Relaxed point defects in ThZnSbN (P4/nmm)

Each is one defect in a periodic cell, named by the atoms that it adds and removes. Nearby atoms may have rearranged, and its site needn't be the most stable one. Unless it was free, the lattice is the bulk crystal's, which may come from another functional.

One interstitial Sb atom (N16Sb17Th16Zn16, charge -1), loosely relaxed in r2SCAN+rVV10:
65
Lattice="-8.3371 -8.3371 0 8.3371 -8.3371 0 0 -8.3371 9.589" pbc="T T T"
N -3.088 -13.579 0.021
N -5.194 -11.478 0.038
N -0.995 -11.516 0.038
N 3.144 -11.51 0.039
N 5.244 -9.411 0.02
N -5.205 -7.326 0.042
N -0.991 -7.327 0.039
N 3.143 -7.327 0.028
N -3.141 -5.248 0.002
N -0.996 -3.134 0.049
N -0.986 -15.663 0.052
N 1.067 -13.589 0.065
N -7.271 -9.401 0.069
N 1.075 -9.415 0.095
N 1.076 -5.236 0.098
Th -3.109 -11.486 1.136
Th 5.226 -11.5 1.143
Th -3.108 -7.328 1.118
Th 5.226 -7.326 1.125
Th 1.07 -15.663 1.188
Th 1.075 -11.5 1.158
Th 1.076 -7.326 1.174
Th 1.079 -3.15 1.167
Sb -1.182 -17.766 3.026
Sb -1.184 -13.553 3.021
Sb 3.314 -13.559 3.037
Sb -5.023 -9.437 3.028
Sb -5.105 -13.623 3.079
Sb -1.111 -9.368 3.051
Sb 3.24 -9.363 3.068
Sb -1.096 -5.276 3.065
Zn 1.064 -12.923 4.128
Zn 1.065 -18.39 4.154
Zn 1.064 -9.202 4.609
Zn 1.067 -5.432 4.655
Zn -5.102 -11.572 4.799
Zn 7.25 -11.574 4.809
Zn -1.097 -11.401 4.798
Zn 3.236 -11.405 4.796
Zn -1.071 -7.324 4.847
Zn -3.062 -17.731 4.927
Zn -5.131 -15.665 4.875
Zn -0.983 -15.653 4.902
Zn 3.104 -15.658 4.919
Zn -3.064 -13.588 4.925
Zn 5.222 -13.588 4.919
Zn -3.125 -9.395 4.917
Sb 1.065 -17.02 6.252
Sb 1.059 -14.234 6.262
Sb 1.085 -20.101 6.417
Sb 1.078 -11.187 6.397
Sb 1.061 -7.332 6.53
Sb -3.069 -15.661 6.626
Sb 5.222 -15.661 6.613
Sb -3.089 -11.489 6.605
Sb 5.244 -11.496 6.604
Th -0.995 -21.928 8.523
Th 3.161 -17.767 8.537
Th -5.197 -17.735 8.505
Th -5.196 -13.589 8.505
Th 3.163 -13.56 8.544
Th -0.997 -9.4 8.527
Th -1.007 -17.769 8.568
Th -1.013 -13.554 8.581
N -3.136 -17.739 9.583

One interstitial Sb atom (N16Sb17Th16Zn16, charge -3), loosely relaxed in r2SCAN+rVV10:
65
Lattice="-8.3371 -8.3371 0 8.3371 -8.3371 0 0 -8.3371 9.589" pbc="T T T"
N -1.019 -15.626 0.03
N -7.235 -9.382 0.011
Th -3.124 -11.466 1.041
Th 5.183 -11.458 1.018
Th 1.048 -11.403 0.964
Th -3.122 -7.253 0.977
Th 1.07 -7.292 1.043
Th 1.08 -15.588 1.066
Th 5.204 -7.295 1.099
Th 1.066 -3.176 1.059
Sb -1.057 -9.345 2.945
Sb -1.014 -17.73 2.97
Sb -1.04 -13.495 2.977
Sb 2.999 -12.919 2.957
Sb 3.079 -9.41 3.003
Sb -5.275 -13.648 3.071
Sb -1.253 -5.202 3.083
Sb -5.258 -10.316 3.284
Sb 3.211 -15.819 3.385
Zn -0.987 -15.608 4.597
Zn -3.1 -13.556 4.725
Zn -1.053 -11.403 4.66
Zn 7.265 -11.445 4.715
Zn 0.992 -9.383 4.719
Zn 5.223 -9.409 4.662
Zn -3.183 -9.244 4.673
Zn 3.119 -7.392 4.727
Zn -1.106 -7.297 4.726
Zn 0.917 -5.269 4.713
Zn 1.028 -17.774 4.778
Zn 1.078 -13.485 4.778
Zn 4.907 -13.42 4.885
Zn 3.149 -11.279 5.04
Zn -5.197 -11.955 5.262
Zn 3.257 -14.991 5.749
Sb -3.063 -15.659 6.399
Sb 0.903 -19.887 6.55
Sb 0.886 -15.675 6.516
Sb -2.96 -11.454 6.521
Sb 0.962 -11.427 6.524
Sb 1.053 -7.328 6.464
Sb 5.321 -11.376 6.585
Sb 5.524 -15.814 6.723
Th -1.035 -21.9 8.446
Th -5.207 -17.719 8.415
Th -1.043 -17.683 8.417
Th 3.184 -17.672 8.359
Th -5.21 -13.532 8.361
Th -1.012 -13.545 8.416
Th 3.181 -13.544 8.384
Th -0.988 -9.388 8.524
N 3.141 -19.765 9.402
N 1.062 -21.87 9.502
N -1.043 -19.771 9.524
N -3.148 -17.707 9.544
N 1.056 -17.668 9.462
N -5.205 -15.609 9.472
N 3.16 -15.634 9.53
N 1.07 -13.564 9.514
N -3.139 -13.519 9.476
N 3.146 -11.466 9.497
N 5.21 -17.704 9.584
N -0.998 -15.617 9.56
N 5.218 -13.56 9.576
N -1.012 -11.495 9.578

One interstitial Th atom (N16Sb16Th17Zn16, charge +4), loosely relaxed in r2SCAN+rVV10:
65
Lattice="-8.3371 -8.3371 0 8.3371 -8.3371 0 0 -8.3371 9.589" pbc="T T T"
N 3.1 -11.586 0.045
N -5.232 -7.309 0.05
N 0.997 -13.595 0.19
Th 0.774 -15.905 1.143
Th 3.022 -13.668 1.131
Th -3.165 -11.493 1.073
Th 5.336 -11.353 1.109
Th -2.938 -7.483 1.07
Th 1.074 -7.266 1.077
Th 5.148 -7.291 1.08
Th 1.051 -3.187 1.073
Th 0.851 -11.278 1.178
Sb -1.015 -13.598 3.029
Sb -5.198 -13.462 3.009
Sb -5.253 -9.21 3.009
Sb -1.107 -5.257 3.014
Sb -1.071 -17.76 3.079
Sb -1.049 -9.363 3.069
Sb 3.093 -9.33 3.068
Sb 3.233 -13.256 4.019
Zn -5.219 -15.551 4.719
Zn -3.103 -13.605 4.711
Zn -0.997 -11.487 4.696
Zn 7.302 -11.516 4.741
Zn -5.23 -11.35 4.687
Zn 5.203 -9.428 4.739
Zn -3.168 -9.332 4.683
Zn 1.025 -5.244 4.659
Zn 1.043 -17.725 4.762
Zn -1.018 -15.655 4.787
Zn 1.024 -9.361 4.796
Zn -1.02 -7.304 4.808
Zn 3.135 -15.706 5.027
Zn 0.83 -13.596 4.999
Zn 5.56 -13.604 5.127
Zn 3.13 -10.993 5.24
Sb -3.093 -11.441 6.396
Sb 1.056 -19.85 6.463
Sb -3.116 -15.706 6.476
Sb 1.071 -7.274 6.517
Sb 5.293 -15.783 6.609
Sb 0.981 -15.736 6.597
Sb 0.908 -11.417 6.604
Sb 5.366 -11.394 6.631
Th -5.013 -13.499 7.785
Th -5.23 -17.717 8.449
Th -1.01 -17.749 8.36
Th -1.04 -13.571 8.42
Th 3.137 -13.559 8.375
Th -1.081 -9.435 8.357
Th -1.021 -21.908 8.488
Th 3.109 -17.767 8.455
N -3.11 -17.739 9.536
N -1.014 -15.656 9.535
N 3.125 -15.655 9.522
N 7.242 -15.697 9.55
N -3.232 -13.581 9.481
N 1.035 -13.561 9.517
N 5.208 -13.557 9.534
N 3.123 -11.47 9.527
N 0.984 -9.436 9.53
N -1.038 -19.794 9.581
N 5.176 -17.757 9.569
N 1.035 -17.725 9.568
N -1.06 -11.497 9.563

One interstitial Th atom (N16Sb16Th17Zn16, charge +3, atomic moments summing to 0.7 μB), loosely relaxed in r2SCAN+rVV10:
65
Lattice="-8.3371 -8.3371 0 8.3371 -8.3371 0 0 -8.3371 9.589" pbc="T T T"
N -5.22 -7.304 0.046
N 1.066 -13.589 0.117
N 3.116 -11.578 0.059
Th -3.158 -11.508 1.049
Th 5.159 -7.285 1.049
Th 1.058 -3.18 1.05
Th 0.828 -15.862 1.074
Th 5.336 -11.354 1.111
Th 0.888 -11.323 1.141
Th -2.942 -7.495 1.054
Th 1.08 -7.277 1.056
Th 3.09 -13.657 1.355
Sb -1.058 -17.732 3.035
Sb -1.012 -13.595 3.007
Sb -5.204 -13.443 2.993
Sb -1.048 -9.382 3.048
Sb -5.24 -9.163 3.011
Sb -1.112 -5.259 2.993
Sb 3.099 -9.32 3.073
Sb 3.171 -13.227 4.264
Zn 1.037 -17.723 4.727
Zn -5.215 -15.518 4.722
Zn -3.115 -13.597 4.704
Zn -1.034 -11.488 4.699
Zn 7.306 -11.494 4.689
Zn -5.222 -11.345 4.68
Zn -3.154 -9.361 4.695
Zn 5.229 -9.394 4.723
Zn 1.026 -5.254 4.661
Zn -1.057 -15.66 4.761
Zn 1.003 -9.384 4.775
Zn -1.028 -7.311 4.773
Zn 0.734 -13.616 5.047
Zn 3.117 -15.739 5.1
Zn 5.585 -13.607 5.127
Zn 3.128 -10.894 5.309
Sb 1.057 -19.856 6.43
Sb -3.137 -11.486 6.421
Sb -3.136 -15.671 6.485
Sb 1.058 -7.29 6.492
Sb 0.937 -15.771 6.599
Sb 5.314 -15.792 6.601
Sb 0.878 -11.414 6.61
Sb 5.401 -11.378 6.606
Th -5.138 -13.541 8.017
Th 3.132 -13.561 8.332
Th -1.08 -9.434 8.35
Th -1.003 -17.762 8.359
Th 3.119 -17.778 8.446
Th -5.218 -17.715 8.441
Th -1.057 -13.574 8.432
Th -1.006 -21.909 8.463
N -3.107 -17.769 9.508
N 1.048 -17.729 9.55
N -0.994 -15.668 9.519
N 7.241 -15.681 9.515
N 3.127 -15.648 9.494
N 1.041 -13.562 9.501
N 5.202 -13.559 9.502
N 3.127 -11.485 9.506
N 0.997 -9.448 9.498
N -1.04 -19.817 9.563
N 5.18 -17.742 9.551
N -3.202 -13.589 9.57
N -1.048 -11.491 9.555

One interstitial Zn atom (N16Sb16Th16Zn17, charge +2), loosely relaxed in r2SCAN+rVV10:
65
Lattice="-8.3371 -8.3371 0 8.3371 -8.3371 0 0 -8.3371 9.589" pbc="T T T"
N -5.197 -11.462 0
N -1.043 -3.125 0.002
Th 1.044 -15.633 0.932
Th -3.122 -11.47 1.097
Th 1.042 -11.467 1.075
Th 5.209 -11.472 1.108
Th -3.121 -7.291 1.082
Th 1.042 -7.297 1.102
Th 5.204 -7.294 1.08
Th 1.043 -3.133 1.094
Sb -5.2 -13.596 3.025
Sb -1.059 -9.453 3.042
Sb -5.117 -9.39 3.043
Sb -1.054 -5.273 3.04
Sb -1.144 -17.733 3.053
Sb -0.956 -13.638 3.137
Sb 3.022 -13.62 3.144
Sb 3.134 -9.448 3.05
Zn 1.041 -15.366 3.92
Zn 1.048 -17.83 4.617
Zn 5.209 -13.582 4.749
Zn -5.17 -11.514 4.747
Zn 1.039 -9.287 4.713
Zn -3.136 -13.592 4.752
Zn -7.287 -13.506 4.753
Zn 7.258 -11.523 4.759
Zn -1.011 -11.447 4.845
Zn -3.059 -9.399 4.839
Zn -1.02 -7.335 4.776
Zn 3.113 -7.324 4.765
Zn -1.256 -15.783 4.93
Zn 3.336 -15.787 4.936
Zn 3.098 -11.435 4.867
Zn 5.143 -9.389 4.853
Zn 1.047 -13.208 5.078
Sb 1.055 -19.718 6.451
Sb -3.113 -11.501 6.495
Sb 5.212 -11.494 6.506
Sb 1.058 -7.231 6.491
Sb -3.209 -15.616 6.589
Sb 1.048 -15.602 6.564
Sb 5.31 -15.622 6.575
Sb 1.042 -11.226 6.635
Th -1.054 -21.85 8.414
Th -5.18 -17.725 8.441
Th 3.136 -17.715 8.447
Th -5.188 -13.515 8.416
Th -1.061 -9.387 8.444
Th -1.035 -17.713 8.45
Th -1.051 -13.53 8.466
Th 3.146 -13.532 8.468
N 1.042 -21.859 9.498
N -5.175 -15.619 9.525
N 7.277 -15.617 9.516
N 1.041 -9.408 9.541
N -1.036 -19.796 9.566
N 3.134 -19.797 9.574
N -3.119 -17.719 9.57
N 1.043 -17.716 9.566
N 5.201 -17.725 9.572
N -1.028 -15.629 9.565
N 3.13 -15.632 9.56
N -3.135 -13.54 9.577
N 1.041 -13.545 9.559
N 5.218 -13.546 9.573

One interstitial Zn atom (N16Sb16Th16Zn17, charge +1, atomic moments summing to 0.6 μB), loosely relaxed in r2SCAN+rVV10:
65
Lattice="-8.3371 -8.3371 0 8.3371 -8.3371 0 0 -8.3371 9.589" pbc="T T T"
N -5.193 -11.467 0.001
N -1.049 -3.129 0.003
Th 1.038 -15.645 0.956
Th -3.118 -11.469 1.11
Th 1.041 -11.469 1.092
Th 5.199 -11.471 1.114
Th -3.126 -7.293 1.088
Th 1.04 -7.293 1.101
Th 5.207 -7.294 1.08
Th 1.041 -3.125 1.093
Sb -1.141 -17.772 3.036
Sb -5.2 -13.583 3.036
Sb -5.124 -9.422 3.036
Sb -1.056 -9.43 3.047
Sb 3.134 -9.424 3.041
Sb -1.056 -5.256 3.045
Sb -1.001 -13.608 3.142
Sb 3.075 -13.593 3.15
Zn 1.045 -15.393 3.873
Zn 1.039 -17.868 4.577
Zn 1.048 -9.293 4.718
Zn -3.143 -13.571 4.78
Zn 5.232 -13.565 4.786
Zn -7.288 -13.509 4.759
Zn -5.168 -11.512 4.77
Zn -1.03 -11.451 4.833
Zn 7.263 -11.525 4.78
Zn 3.131 -11.438 4.838
Zn -3.069 -9.399 4.822
Zn 5.157 -9.392 4.823
Zn -1.015 -7.325 4.777
Zn 3.115 -7.318 4.762
Zn -1.245 -15.782 4.895
Zn 3.326 -15.779 4.907
Zn 1.048 -13.226 5.028
Sb 1.056 -19.728 6.47
Sb 1.047 -15.591 6.549
Sb -3.118 -11.476 6.522
Sb 5.218 -11.47 6.528
Sb 1.059 -7.232 6.495
Sb -3.2 -15.622 6.577
Sb 5.304 -15.625 6.57
Sb 1.053 -11.257 6.606
Th -1.048 -21.855 8.424
Th -5.179 -17.726 8.448
Th -5.197 -13.521 8.427
Th -1.066 -9.388 8.449
Th -1.035 -17.713 8.454
Th 3.128 -17.714 8.453
Th -1.043 -13.535 8.463
Th 3.133 -13.535 8.459
N 1.039 -21.856 9.513
N -5.174 -15.623 9.535
N 7.272 -15.623 9.518
N 1.039 -9.413 9.532
N -1.03 -19.796 9.576
N 3.127 -19.799 9.579
N -3.117 -17.722 9.574
N 1.04 -17.716 9.576
N 5.192 -17.724 9.573
N -1.032 -15.628 9.572
N 3.128 -15.627 9.565
N -3.134 -13.541 9.576
N 1.038 -13.543 9.567
N 5.212 -13.541 9.569

N in place of one Th atom (N17Sb16Th15Zn16, charge -1), loosely relaxed in r2SCAN+rVV10:
64
Lattice="-8.3371 -8.3371 0 8.3371 -8.3371 0 0 -8.3371 9.589" pbc="T T T"
N -3.095 -13.609 0.045
N -1.066 -11.439 0.033
N -3.104 -9.411 0.037
N 1.037 -9.364 0.013
N -1.024 -7.298 0.016
N 3.144 -7.302 0.048
N 1.031 -5.203 0.041
N -5.266 -11.434 0.053
N 3.182 -11.4 0.061
N -3.063 -5.162 0.053
N 0.198 -16.464 0.594
Th 1.059 -11.47 1.149
Th 5.226 -11.448 1.136
Th 1.026 -7.308 1.146
Th 5.194 -7.331 1.145
Th 1 -3.148 1.146
Th -3.116 -11.459 1.152
Th -3.131 -7.275 1.155
Sb -0.996 -13.588 2.993
Sb 3.135 -13.528 3.03
Sb -5.261 -9.332 2.984
Sb -1.082 -17.75 3.085
Sb -5.241 -13.568 3.076
Sb -1.05 -9.382 3.133
Sb 3.151 -9.333 3.118
Sb -1.01 -5.178 3.122
Zn 1.036 -17.695 4.709
Zn -1.015 -15.632 4.738
Zn 3.089 -15.622 4.724
Zn -3.077 -13.568 4.687
Zn 1.058 -13.57 4.711
Zn -5.213 -11.404 4.698
Zn 5.186 -13.477 4.77
Zn -1.08 -11.545 4.807
Zn 3.198 -11.479 4.801
Zn -3.206 -9.42 4.761
Zn 1.061 -9.352 4.82
Zn -1.025 -7.278 4.845
Zn -1.117 -19.759 4.898
Zn -3.097 -17.785 4.857
Zn -5.235 -15.612 4.888
Zn -7.279 -13.562 4.863
Sb 1.068 -19.762 6.495
Sb -3.078 -15.626 6.493
Sb 1.055 -15.627 6.509
Sb 5.178 -15.62 6.484
Sb -3.201 -11.541 6.51
Sb 1.075 -11.485 6.491
Sb 1.03 -7.306 6.618
Sb 5.182 -11.497 6.66
Th -1.189 -9.524 8.219
Th -0.924 -21.848 8.544
Th -1.046 -17.722 8.483
Th 3.1 -17.73 8.474
Th -1.052 -13.578 8.47
Th 3.135 -13.547 8.516
Th -5.174 -17.606 8.556
Th -5.238 -13.582 8.561
N 1.047 -21.644 9.471
N 5.24 -17.689 9.528
N 7.511 -15.843 9.524
N -4.962 -15.627 9.477
N -1.003 -11.434 9.527
N 0.821 -9.151 9.526

N in place of one Th atom (N17Sb16Th15Zn16, charge -3), loosely relaxed in r2SCAN+rVV10:
64
Lattice="-8.3371 -8.3371 0 8.3371 -8.3371 0 0 -8.3371 9.589" pbc="T T T"
N -3.101 -13.602 0.036
N -1.047 -11.44 0.036
N -3.096 -9.389 0.044
N 1.039 -9.358 0.016
N -1.014 -7.295 0.017
N -3.057 -5.155 0.049
N -5.26 -11.443 0.058
N 3.183 -11.393 0.058
N 3.146 -7.307 0.053
N 1.023 -5.195 0.053
N 8.105 -8.574 0.524
Th -3.11 -11.452 1.122
Th 1.066 -11.463 1.15
Th 5.235 -11.431 1.125
Th 5.274 -7.357 1.082
Th 1.04 -7.296 1.143
Th 0.97 -3.059 1.093
Th -3.119 -7.264 1.154
Sb -5.288 -9.272 2.94
Sb -0.979 -13.585 2.967
Sb -5.189 -13.501 2.997
Sb 3.175 -13.459 3.071
Sb -1.043 -9.35 3.144
Sb -1.13 -17.765 3.153
Sb 3.174 -9.306 3.15
Sb -1.014 -5.148 3.153
Zn -5.217 -11.36 4.646
Zn 1.036 -17.733 4.712
Zn -1.032 -15.62 4.749
Zn 3.094 -15.597 4.709
Zn -3.064 -13.596 4.665
Zn 1.057 -13.579 4.699
Zn -3.235 -9.419 4.725
Zn -5.194 -15.521 4.822
Zn -7.208 -13.571 4.785
Zn 5.206 -13.485 4.84
Zn -1.064 -11.54 4.781
Zn 1.068 -9.386 4.836
Zn 3.203 -11.427 4.861
Zn -1.034 -7.253 4.884
Zn -1.137 -19.75 4.994
Zn -3.105 -17.836 4.973
Sb 1.11 -19.804 6.488
Sb 5.15 -15.659 6.492
Sb -3.091 -15.625 6.513
Sb 1.059 -15.645 6.495
Sb -3.198 -11.558 6.46
Sb 1.051 -11.527 6.504
Sb 1.089 -7.287 6.561
Sb 5.154 -11.539 6.738
Th -1.134 -9.474 8.242
Th -1.054 -17.734 8.5
Th 3.107 -17.727 8.473
Th -1.043 -13.569 8.472
Th 3.135 -13.54 8.544
Th -0.885 -21.954 8.572
Th -5.273 -17.568 8.592
Th -5.223 -13.571 8.564
N -0.835 -24.068 9.476
N 1.09 -21.627 9.495
N 5.203 -17.715 9.515
N -7.391 -17.493 9.48
N -4.946 -15.584 9.509
N -1.031 -11.469 9.525

N in place of one Th atom (N17Sb16Th15Zn16, charge -5), loosely relaxed in r2SCAN+rVV10:
64
Lattice="-8.3371 -8.3371 0 8.3371 -8.3371 0 0 -8.3371 9.589" pbc="T T T"
N -1.01 -7.305 0.043
N 3.096 -7.302 0.043
N 1.034 -13.398 0.073
N -5.203 -11.484 0.062
N -1.088 -11.44 0.07
N 3.171 -11.433 0.075
N -3.093 -9.409 0.076
N 1.035 -9.38 0.055
N 5.165 -9.414 0.058
N -3.041 -5.187 0.076
N 1.038 -5.22 0.057
N 5.118 -5.19 0.075
N -1.036 -3.139 0.053
Th 1.041 -11.518 1.148
Th -3.147 -11.465 1.173
Th 5.225 -11.453 1.164
Th -3.12 -7.296 1.181
Th 1.04 -7.308 1.152
Th 5.195 -7.295 1.175
Th 1.043 -3.074 1.156
Sb -1.019 -13.561 3.03
Sb 3.111 -13.57 3.042
Sb 3.184 -9.434 3.046
Sb -1.011 -17.687 3.063
Sb -5.212 -13.547 3.138
Sb -5.227 -9.387 3.094
Sb -1.099 -9.419 3.07
Sb -1.023 -5.174 3.16
Zn 1.055 -9.52 4.662
Zn -3.081 -17.759 4.797
Zn 1.043 -17.796 4.806
Zn -1.012 -15.612 4.76
Zn 3.083 -15.624 4.776
Zn 1.047 -13.639 4.757
Zn -3.062 -13.52 4.797
Zn 5.161 -13.504 4.797
Zn -1.083 -11.529 4.823
Zn 3.167 -11.52 4.805
Zn -3.156 -9.437 4.825
Zn 3.178 -7.364 4.787
Zn -1.083 -7.338 4.799
Zn -1.076 -19.74 4.869
Zn -7.271 -13.651 4.891
Zn -5.179 -11.457 4.88
Sb 1.055 -7.54 6.393
Sb 1.034 -15.704 6.543
Sb -3.067 -15.646 6.507
Sb 5.164 -15.636 6.507
Sb 1.051 -11.565 6.486
Sb 1.045 -19.868 6.566
Sb -3.105 -11.475 6.622
Sb 5.187 -11.443 6.609
Th -1.072 -21.949 8.538
Th -1.062 -17.754 8.549
Th 3.145 -17.752 8.542
Th -5.18 -13.613 8.534
Th -1.035 -13.532 8.539
Th 3.121 -13.529 8.534
N 1.043 -22.698 8.638
Th -5.266 -17.621 8.603
Th -0.977 -9.285 8.598
N -4.882 -15.634 9.52
N 6.971 -15.643 9.526
N 1.045 -9.561 9.535

N in place of one Th atom (N17Sb16Th15Zn16, charge -2, atomic moments summing to 0.7 μB), loosely relaxed in r2SCAN+rVV10:
64
Lattice="-8.3371 -8.3371 0 8.3371 -8.3371 0 0 -8.3371 9.589" pbc="T T T"
N -5.264 -11.435 0.045
N -1.063 -11.447 0.029
N -3.11 -9.404 0.035
N 1.035 -9.368 0.014
N -1.028 -7.299 0.019
N 3.144 -7.306 0.048
N 5.238 -5.267 0.034
N -3.072 -5.17 0.048
N 1.024 -5.201 0.041
N 3.172 -11.409 0.059
N 0.149 -16.516 0.65
Th -3.12 -11.457 1.141
Th 1.054 -11.475 1.15
Th 5.219 -11.451 1.138
Th 1.03 -7.304 1.138
Th 5.229 -7.344 1.12
Th 0.984 -3.111 1.126
Th -3.137 -7.279 1.156
Sb -0.994 -13.567 2.991
Sb -5.208 -13.519 3.033
Sb -5.264 -9.299 2.974
Sb -1.067 -17.731 3.066
Sb 3.148 -13.489 3.065
Sb -1.045 -9.364 3.131
Sb 3.163 -9.326 3.125
Sb -1.021 -5.165 3.129
Zn 1.036 -17.715 4.712
Zn -1.018 -15.631 4.72
Zn 3.084 -15.606 4.731
Zn -3.074 -13.569 4.693
Zn 1.049 -13.577 4.72
Zn -5.207 -11.379 4.691
Zn -3.21 -9.424 4.749
Zn -5.22 -15.562 4.836
Zn -7.24 -13.579 4.809
Zn 5.201 -13.485 4.813
Zn -1.076 -11.529 4.803
Zn 3.195 -11.444 4.84
Zn 1.067 -9.388 4.819
Zn -1.129 -19.736 4.905
Zn -3.068 -17.825 4.861
Zn -1.037 -7.266 4.859
Sb 1.076 -19.793 6.478
Sb 5.165 -15.651 6.495
Sb -3.08 -15.646 6.475
Sb 1.043 -15.646 6.507
Sb -3.19 -11.539 6.51
Sb 1.054 -11.512 6.51
Sb 1.059 -7.307 6.569
Sb 5.176 -11.512 6.689
Th -1.143 -9.48 8.281
Th -1.055 -17.731 8.491
Th 3.105 -17.736 8.479
Th -1.056 -13.576 8.475
Th 3.131 -13.547 8.525
Th -0.911 -21.905 8.552
Th -5.231 -17.592 8.559
Th -5.243 -13.586 8.554
N 1.058 -21.646 9.48
N 5.218 -17.713 9.542
N 7.48 -15.813 9.51
N -4.964 -15.615 9.484
N -1.028 -11.453 9.543
N 0.86 -9.177 9.506

N in place of one Th atom (N17Sb16Th15Zn16, charge -4, atomic moments summing to 0.7 μB), loosely relaxed in r2SCAN+rVV10:
64
Lattice="-8.3371 -8.3371 0 8.3371 -8.3371 0 0 -8.3371 9.589" pbc="T T T"
N 1.043 -13.434 0.03
N -3.23 -13.516 0.094
N -5.207 -11.477 0.08
N -1.074 -11.449 0.061
N 3.167 -11.439 0.067
N -3.096 -9.401 0.078
N 1.035 -9.39 0.072
N 5.167 -9.406 0.062
N -1.004 -7.304 0.052
N 3.095 -7.302 0.053
N -3.029 -5.177 0.083
N 1.039 -5.215 0.075
N -1.033 -3.136 0.067
Th 1.042 -11.49 1.153
Th -3.155 -11.443 1.187
Th 5.233 -11.439 1.178
Th -3.123 -7.286 1.175
Th 1.04 -7.301 1.172
Th 5.196 -7.289 1.181
Th 1.041 -3.058 1.175
Sb 3.103 -13.552 3.045
Sb -1.017 -13.54 3.037
Sb 3.192 -9.413 3.047
Sb -1.018 -17.654 3.063
Sb -5.222 -9.351 3.084
Sb -1.112 -9.393 3.063
Sb -5.232 -13.526 3.159
Sb -1.021 -5.157 3.168
Zn 1.048 -9.633 4.618
Zn -3.076 -17.77 4.808
Zn 1.045 -17.837 4.78
Zn -5.142 -15.684 4.798
Zn -1.008 -15.596 4.768
Zn 3.085 -15.609 4.781
Zn 1.044 -13.698 4.768
Zn -3.067 -13.529 4.792
Zn 5.162 -13.515 4.797
Zn -1.067 -11.508 4.818
Zn 3.163 -11.506 4.805
Zn -3.162 -9.44 4.828
Zn -1.103 -7.317 4.808
Zn -1.08 -19.719 4.866
Zn -5.173 -11.422 4.872
Zn 1.052 -5.402 4.92
Sb 1.051 -7.676 6.348
Sb 1.046 -19.916 6.549
Sb 1.04 -15.769 6.544
Sb -3.057 -15.651 6.51
Sb 5.155 -15.643 6.515
Sb 1.055 -11.627 6.489
Sb -3.09 -11.481 6.611
Sb 5.178 -11.454 6.612
Th -1.164 -21.933 8.533
Th -1.063 -17.743 8.549
Th 3.149 -17.741 8.542
Th -5.087 -13.585 8.521
Th -1.016 -13.529 8.547
Th 3.105 -13.524 8.547
N 1.044 -22.602 8.563
Th -5.267 -17.628 8.604
Th -0.978 -9.291 8.605
N -4.9 -15.606 9.497
N 6.987 -15.615 9.513
N 1.045 -9.547 9.541

N in place of one Zn atom (N17Sb16Th16Zn15, charge +1), loosely relaxed in r2SCAN+rVV10:
64
Lattice="-8.3371 -8.3371 0 8.3371 -8.3371 0 0 -8.3371 9.589" pbc="T T T"
N 3.133 -11.494 0.03
N -5.205 -11.429 0.029
N -3.121 -9.372 0.004
N 3.134 -7.294 0.007
N -3.121 -5.213 0.006
N -1.039 -3.129 -0.001
Th 1.023 -15.63 1.089
Th -3.122 -11.457 1.113
Th 1.037 -11.468 1.11
Th 5.216 -11.466 1.117
Th -3.115 -7.293 1.096
Th 1.05 -7.293 1.111
Th 5.199 -7.293 1.105
Th 1.036 -3.119 1.109
Sb -1.069 -17.724 3.028
Sb -1.073 -13.529 3.026
Sb -1.01 -9.383 3.031
Sb -1.011 -5.199 3.029
Sb -5.217 -13.467 3.097
Sb 3.13 -9.453 3.098
Sb 3.113 -13.816 3.32
Sb -5.219 -9.098 3.32
Zn 0.922 -17.853 4.796
Zn -0.926 -15.624 4.756
N 3.107 -15.627 4.761
Zn -3.116 -13.543 4.775
Zn 0.914 -13.411 4.8
Zn 5.324 -13.419 4.77
Zn -1.048 -11.453 4.789
Zn 7.295 -11.464 4.791
Zn -3.013 -9.497 4.781
Zn 1.042 -9.388 4.78
Zn 5.232 -9.394 4.787
Zn -1.162 -7.295 4.765
Zn 3.13 -7.293 4.778
Zn 1.032 -5.202 4.785
Zn 3.121 -11.555 4.875
Zn -5.216 -11.359 4.872
Sb 4.833 -15.627 6.242
Sb 1.409 -15.631 6.252
Sb -3.039 -15.631 6.486
Sb 0.965 -7.298 6.489
Sb 1.021 -19.835 6.566
Sb -3.099 -11.495 6.557
Sb 1.018 -11.426 6.565
Sb 5.241 -11.436 6.562
Th -1.043 -21.868 8.475
Th -5.208 -17.704 8.476
Th -1.036 -17.719 8.471
Th 3.131 -17.728 8.481
Th -5.207 -13.556 8.476
Th -1.037 -13.541 8.472
Th 3.131 -13.533 8.484
Th -1.044 -9.393 8.473
N 7.272 -15.631 9.545
N 1.035 -21.885 9.584
N -1.038 -19.793 9.588
N 1.043 -17.718 9.579
N 5.202 -17.722 9.582
N -5.207 -15.63 9.585
N -1.007 -15.63 9.561
N 1.042 -13.543 9.579
N 5.203 -13.539 9.582
N 1.034 -9.374 9.584
